Relaxed point defects in DyIn3O6 (Ia-3)

Each is one defect in a periodic cell, named by the atoms that it adds and removes. Nearby atoms may have rearranged, and its site needn't be the most stable one. Unless it was free, the lattice is the bulk crystal's, which may come from another functional.

In in place of one O atom (Dy8In25O47, charge +5), loosely relaxed in r2SCAN:
80
Lattice="0 0 -10.2839 0 10.2839 0 10.2839 0 0" pbc="T T T"
In 7.718 5.5 -10.244
In 2.59 10.038 -10.226
In 5.103 2.62 -9.974
In 10.277 7.755 -9.923
O 1.585 6.427 -9.15
O 6.342 6.877 -9.082
O 4.194 8.733 -9.081
O 3.603 1.258 -9.022
O 9.138 1.646 -9.032
O 1.139 3.61 -9
O 6.626 4.006 -9.03
In 6.386 9.021 -8.99
O 8.576 9.083 -9.025
O 6.376 0.899 -8.78
O 3.912 4.192 -8.809
O 9.135 6.216 -8.72
O 1.146 9.289 -8.706
In 5.348 5.365 -7.863
Dy 7.599 2.511 -7.676
In 0.351 5.152 -7.684
Dy 2.511 7.833 -7.684
In 9.96 0.099 -7.65
Dy 2.644 2.769 -7.638
In 4.739 0.331 -7.416
Dy 8.077 7.4 -7.279
O 6.366 9.065 -6.807
O 1.305 1.207 -6.67
O 5.028 2.327 -6.697
O 8.917 4.074 -6.687
O 3.899 6.376 -6.703
O 1.021 6.795 -6.335
O 8.723 1.265 -6.189
O 1.485 4.026 -6.182
O 6.595 6.107 -6.241
O 9.247 8.854 -6.21
O 3.602 9.354 -6.199
In 10.257 2.64 -5.429
In 5.114 7.749 -5.45
In 2.52 5.558 -5.116
In 2.352 0.33 -5.031
In 7.842 4.891 -5.028
In 7.758 10.019 -5.042
In 5.091 2.575 -4.654
In 0.006 7.77 -4.7
O 3.54 3.972 -4.082
O 6.681 1.242 -3.991
O 8.675 6.495 -4.046
O 6.23 8.786 -3.951
O 1.497 9.094 -3.978
O 1.002 1.587 -3.889
O 9.23 3.696 -3.878
O 4.015 6.759 -3.943
O 6.329 4.079 -3.775
O 3.871 1.105 -3.703
O 1.159 6.263 -3.553
O 9.049 9.263 -3.449
In 5.426 0.049 -2.565
Dy 2.497 2.634 -2.555
Dy 7.716 2.677 -2.565
In 4.771 5.135 -2.647
Dy 2.498 7.748 -2.551
In 0.332 0.037 -2.478
In 9.953 5.219 -2.476
Dy 7.682 7.776 -2.505
O 9.163 1.268 -1.581
O 6.286 6.201 -1.558
O 3.932 9.222 -1.553
O 1.17 4.091 -1.499
O 4.066 3.572 -1.258
O 6.253 1.606 -1.194
O 3.476 6.277 -1.192
O 9.152 6.76 -1.155
O 1.096 8.787 -1.127
O 1.594 1.263 -1.026
O 8.69 3.983 -1.022
O 6.682 9.114 -0.902
In 4.947 7.553 -0.527
In 0.038 2.661 -0.26
In 7.896 0.525 -0.138
In 2.508 4.859 -0.001

In in place of one O atom (Dy8In25O47, charge +4, atomic moments summing to 0.7 μB), loosely relaxed in r2SCAN:
80
Lattice="0 0 -10.2839 0 10.2839 0 10.2839 0 0" pbc="T T T"
In 7.714 5.501 -10.244
In 2.591 10.037 -10.223
In 5.103 2.615 -9.972
In 10.274 7.758 -9.923
O 1.58 6.425 -9.154
O 6.34 6.871 -9.068
O 4.181 8.723 -9.085
O 3.599 1.258 -9.019
O 9.138 1.648 -9.034
O 1.139 3.609 -9.002
O 6.631 4.002 -9.042
In 6.37 9.026 -8.982
O 8.575 9.081 -9.024
O 6.373 0.905 -8.781
O 3.91 4.192 -8.818
O 9.134 6.214 -8.723
O 1.15 9.284 -8.705
In 5.354 5.341 -7.845
In 9.96 0.099 -7.654
Dy 7.6 2.518 -7.677
In 0.351 5.151 -7.685
Dy 2.518 7.827 -7.686
Dy 2.65 2.774 -7.637
In 4.742 0.352 -7.388
Dy 8.079 7.399 -7.282
O 6.377 9.072 -6.796
O 1.3 1.211 -6.676
O 5.038 2.378 -6.718
O 8.923 4.076 -6.692
O 3.893 6.361 -6.699
O 1.021 6.793 -6.337
O 8.722 1.265 -6.193
O 1.487 4.024 -6.182
O 6.597 6.125 -6.227
O 9.251 8.852 -6.213
O 3.606 9.327 -6.192
In 10.258 2.637 -5.434
In 5.116 7.747 -5.448
In 2.521 5.557 -5.116
In 2.362 0.332 -5.04
In 7.836 4.886 -5.029
In 7.752 10.017 -5.048
In 5.095 2.586 -4.665
In 0.004 7.768 -4.702
O 3.533 3.974 -4.076
O 6.684 1.246 -3.997
O 8.677 6.488 -4.038
O 1.495 9.098 -3.983
O 1.004 1.586 -3.891
O 9.23 3.691 -3.88
O 4.016 6.759 -3.938
O 6.229 8.787 -3.943
O 6.328 4.085 -3.757
O 3.878 1.109 -3.701
O 1.16 6.267 -3.552
O 9.048 9.259 -3.453
In 5.429 0.051 -2.562
Dy 2.502 2.628 -2.556
Dy 7.714 2.677 -2.565
In 4.767 5.135 -2.642
Dy 2.502 7.756 -2.556
In 0.331 0.037 -2.483
In 9.952 5.219 -2.481
Dy 7.679 7.776 -2.504
O 9.162 1.267 -1.587
O 6.284 6.202 -1.554
O 3.928 9.223 -1.552
O 1.17 4.089 -1.506
O 4.062 3.57 -1.257
O 6.256 1.606 -1.194
O 3.469 6.279 -1.196
O 9.152 6.76 -1.156
O 1.092 8.785 -1.132
O 1.592 1.261 -1.026
O 8.693 3.985 -1.025
O 6.679 9.111 -0.902
In 4.944 7.549 -0.518
In 0.037 2.66 -0.262
In 7.898 0.518 -0.139
In 2.507 4.857 -0.003
